Relaxed point defects in Zn12Sn5Si7N24 (P1)

Each is one defect in a periodic cell, named by the atoms that it adds and removes. Nearby atoms may have rearranged, and its site needn't be the most stable one. Unless it was free, the lattice is the bulk crystal's, which may come from another functional.

Al in place of one Si atom (AlN48Si13Sn10Zn24, charge +1), loosely relaxed in r2SCAN+rVV10:
96
Lattice="-8.4421 0.0003 0.0011 1.3077 1.1501 9.757 1.3368 13.3369 -0.0031" pbc="T T T"
Zn -2.612 0.154 0.345
N -8.27 1.195 0.315
Zn -5.884 6.84 0.311
N -3.961 7.525 0.32
Si -6.746 3.722 0.433
N -2.936 4.889 0.563
Si -1.766 10.412 0.614
N -6.438 11.604 0.567
Zn -5.461 0.876 1.142
Zn -0.604 7.612 1.149
N -7.09 8.279 1.142
N -3.56 1.675 1.167
N -7.087 2.082 1.159
Zn -1.195 4.42 1.426
N -6.082 5 1.44
Zn -4.701 11.073 1.441
N -1.146 11.852 1.448
N -1.969 9.059 1.713
Si -3.503 8.199 1.903
Al -0.112 1.498 2.152
Zn -4.125 5.143 2.155
Zn 0.804 11.794 2.173
N -0.695 6.081 2.465
N -4.749 9.32 2.502
N -4.238 12.733 2.497
N -1.322 2.787 2.614
Si -2.945 2.193 2.728
Si -6.439 8.799 2.674
Sn -7.207 5.725 2.986
N -3.337 6.857 3.07
Sn -2.299 12.403 3.059
N 1.51 13.385 3.236
N -4.039 3.436 3.297
N 0.942 10.065 3.26
Zn -1.012 9.46 3.455
Zn -5.868 2.853 3.682
N -2.937 0.824 3.79
Si -1.76 6.476 3.771
N -6.473 7.452 3.758
Si -5.321 13.081 3.814
Zn -4.088 10.16 4.334
Zn -0.6 3.552 4.378
N -7.104 4.233 4.404
N -2.148 10.877 4.41
Zn -4.713 7.115 4.608
N -6.045 1.158 4.666
N -1.134 7.847 4.655
Zn 0.134 13.747 4.703
N -1.789 5.142 4.904
N -5.279 11.738 4.928
Sn 1.375 10.788 5.135
Sn -3.528 4.157 5.164
Zn -4.111 1.022 5.412
Zn 0.779 7.696 5.368
N -0.68 2.047 5.745
N -4.234 8.709 5.739
N -4.915 5.491 5.83
N 0.012 12.113 5.901
Si -6.527 4.813 5.967
Si -1.607 11.432 5.973
Sn -7.187 1.709 6.285
Sn -2.283 8.37 6.261
N -3.335 2.584 6.477
N 0.841 6.045 6.536
N 1.534 9.25 6.497
N -2.677 12.686 6.518
Zn -1.067 5.466 6.762
Zn -4.586 12.107 6.773
N -6.479 3.45 7.039
Si -1.714 2.362 7.09
Si -5.275 9.034 7.091
N -1.615 10.101 7.079
Zn -4.14 6.173 7.624
N -2.225 6.913 7.725
Zn 0.834 12.791 7.692
N -5.724 13.632 7.774
Zn -4.731 2.997 7.886
N -1.149 3.783 7.933
Zn 0.137 9.717 7.926
N -4.689 10.459 7.934
N -1.668 1.027 8.212
N -5.291 7.714 8.222
Sn -2.104 13.345 8.344
Sn 1.321 6.835 8.361
Zn 0.743 3.676 8.668
Zn -2.79 10.247 8.739
N -4.276 4.626 8.936
N -4.727 1.364 9.065
N -0.052 8.115 9.131
N 0.651 11.289 9.06
Si -1.646 7.443 9.304
Si -4.992 14.142 9.294
Sn -2.338 4.338 9.504
Sn -5.83 10.99 9.543
N 1.429 5.281 9.661
N -2.037 11.858 9.729

Al in place of one Si atom (AlN96Si27Sn20Zn48, charge -1), relaxed in r2SCAN+rVV10:
192
Lattice="2.245 -7.8188 -9.756 -11.9948 6.669 0.0001 0.0291 12.1867 -9.76" pbc="T T T"
Si -4.392 8.125 -18.905
N -1.284 5.988 -18.352
Zn -7.338 8.78 -18.087
N -4.594 6.759 -17.801
Zn 1.747 2.85 -17.354
N -7.373 7.011 -17.018
N -6.852 10.427 -17.032
Si -0.639 6.545 -16.817
Sn -1.349 3.459 -16.496
Sn -4.915 10.116 -16.496
N -9.506 11.129 -16.355
N 1.865 1.102 -16.249
N -1.746 7.787 -16.237
Zn -3.674 7.175 -16.039
Si -4.37 4.16 -15.733
N -0.666 5.198 -15.715
Si -7.93 10.8 -15.717
Zn -6.724 7.873 -15.189
N -1.245 1.941 -15.1
N -4.807 8.608 -15.095
Zn -7.327 4.801 -14.899
Zn 1.117 4.804 -14.903
N -3.759 5.538 -14.844
N -7.299 12.194 -14.843
N -4.394 2.802 -14.629
N -7.912 9.444 -14.601
Sn -9.701 8.504 -14.38
Sn -1.264 8.493 -14.374
Zn 1.716 -1.278 -14.104
Zn -1.844 5.386 -14.105
Zn -5.394 12.051 -14.11
N -6.857 6.406 -13.781
N -10.411 13.083 -13.773
N -7.514 3.171 -13.672
N -2.629 9.841 -13.661
N 0.921 3.166 -13.649
Si -0.695 2.493 -13.534
Si -4.249 9.167 -13.537
Sn -8.461 12.743 -13.253
Sn -1.356 -0.596 -13.247
Sn -4.911 6.076 -13.242
N -9.531 6.963 -13.018
N -1.088 6.957 -13.008
N 1.797 -2.932 -12.948
N -1.765 3.73 -12.945
N -5.311 10.403 -12.943
Zn -3.679 3.139 -12.76
Zn -7.221 9.807 -12.749
N -7.774 14.477 -12.451
Si -4.342 0.05 -12.425
N -0.68 1.139 -12.443
Si -7.903 6.723 -12.429
Si 0.546 6.72 -12.423
N -4.228 7.812 -12.445
Zn -6.744 3.839 -11.859
Zn -10.299 10.498 -11.851
Zn -1.85 10.501 -11.852
N -1.283 -2.063 -11.793
N -4.833 4.607 -11.792
N -8.391 11.27 -11.79
Zn -7.38 0.725 -11.571
Zn 1.067 0.722 -11.587
N -3.757 1.475 -11.591
Zn -2.488 7.395 -11.581
N -7.308 8.139 -11.585
Zn -6.037 14.062 -11.581
N -10.86 14.808 -11.588
N -4.342 -1.272 -11.299
N -7.903 5.402 -11.302
N 0.539 5.396 -11.295
N -3.015 12.066 -11.306
Sn -9.697 4.456 -11.091
Sn -1.262 4.466 -11.102
Sn -4.812 11.138 -11.1
Zn 1.712 -5.387 -10.771
Zn -1.854 1.3 -10.778
Zn -5.402 7.972 -10.778
Zn -8.954 14.636 -10.788
N -6.872 2.337 -10.5
N -10.439 8.98 -10.473
N -1.999 8.981 -10.472
N -7.533 -0.899 -10.394
N 0.913 -0.888 -10.386
N -2.641 5.781 -10.38
N -6.195 12.45 -10.379
Si -0.693 -1.538 -10.214
Si -4.247 5.128 -10.213
Si -7.801 11.799 -10.217
Sn -1.364 -4.678 -9.981
Sn -4.927 1.99 -9.99
Sn -8.479 8.666 -9.993
Sn -0.037 8.662 -9.994
N -9.545 2.908 -9.773
N -1.115 2.911 -9.784
N -4.671 9.58 -9.783
N -8.218 16.243 -9.79
N 1.837 -6.99 -9.546
Zn -3.621 -0.947 -9.451
Zn -7.18 5.737 -9.459
Zn -10.733 12.395 -9.453
Zn -2.276 12.398 -9.457
N -8.796 13.047 -9.451
N -1.684 -0.285 -9.448
N -5.236 6.383 -9.45
N -0.663 -2.94 -9.201
N -4.208 3.72 -9.202
N -7.763 10.392 -9.201
N -11.313 17.052 -9.216
Si -7.944 2.611 -9.143
Si 0.468 2.607 -9.147
Si -3.087 9.279 -9.144
Zn -6.818 -0.209 -8.593
N -4.84 0.462 -8.609
Zn -10.355 6.453 -8.6
Zn -1.915 6.456 -8.599
N -8.41 7.144 -8.611
N 0.031 7.132 -8.609
Zn -5.466 13.126 -8.594
Zn 1.077 -3.416 -8.307
N -3.79 -2.651 -8.316
Zn -2.474 3.257 -8.323
N -7.326 4.05 -8.333
Zn -6.024 9.93 -8.321
N -10.89 10.684 -8.319
N -2.451 10.681 -8.316
N -8.064 1.279 -8.056
N 0.277 1.243 -8.044
N -3.279 7.909 -8.043
Si -1.25 0.38 -7.854
Si -4.807 7.049 -7.856
Si -8.364 13.717 -7.86
Al -9.703 0.382 -7.845
Zn -1.851 -2.683 -7.593
Zn -5.403 3.988 -7.599
Zn -8.953 10.656 -7.599
N -2.501 1.498 -7.258
N -10.423 4.935 -7.277
N -1.987 4.921 -7.281
N -6.062 8.165 -7.261
N -5.541 11.588 -7.276
N 0.969 -5.088 -7.201
Si -4.198 0.994 -7.078
Si -7.758 7.659 -7.079
Si -11.314 14.327 -7.078
N -1.079 -0.958 -6.68
Sn -8.484 4.587 -6.743
Sn -0.048 4.595 -6.74
N -4.63 5.709 -6.682
N -8.188 12.375 -6.685
N -5.247 2.269 -6.489
N -8.818 8.932 -6.493
Zn -7.224 1.643 -6.298
Zn -10.78 8.324 -6.287
Zn -2.338 8.33 -6.288
Si 0.497 -1.351 -5.976
N -4.228 -0.334 -5.968
Si -3.058 5.313 -5.977
N -7.785 6.332 -5.971
N -11.337 12.998 -5.969
Zn -10.323 2.361 -5.443
Zn -1.861 2.362 -5.43
Zn -5.413 9.036 -5.436
N -8.376 3.082 -5.339
N 0.063 3.088 -5.349
Zn -2.465 -0.716 -5.136
Zn -6.02 5.95 -5.142
N -10.882 6.698 -5.091
N -2.441 6.692 -5.092
N 0.462 -2.701 -4.868
N -3.076 3.959 -4.871
Sn -4.833 2.97 -4.612
Sn -8.395 9.634 -4.612
Zn -8.974 6.531 -4.352
N -1.994 0.897 -4.024
N -5.548 7.564 -4.03
N -6.199 4.319 -3.908
Si -7.823 3.644 -3.782
Si -11.381 10.314 -3.784
Sn -0.045 0.548 -3.486
N -4.67 1.434 -3.254
N -8.22 8.101 -3.253
N -8.886 4.882 -3.193
Zn -10.797 4.278 -3.012
Zn -2.363 4.291 -3.001
Si -3.037 1.205 -2.667
N -11.356 8.961 -2.701
N 0.041 -0.954 -2.068
Zn -5.434 4.975 -2.089
N -2.456 2.632 -1.837
Sn -8.391 5.613 -1.345
N -5.571 3.462 -0.712
Si -11.399 6.274 -0.482
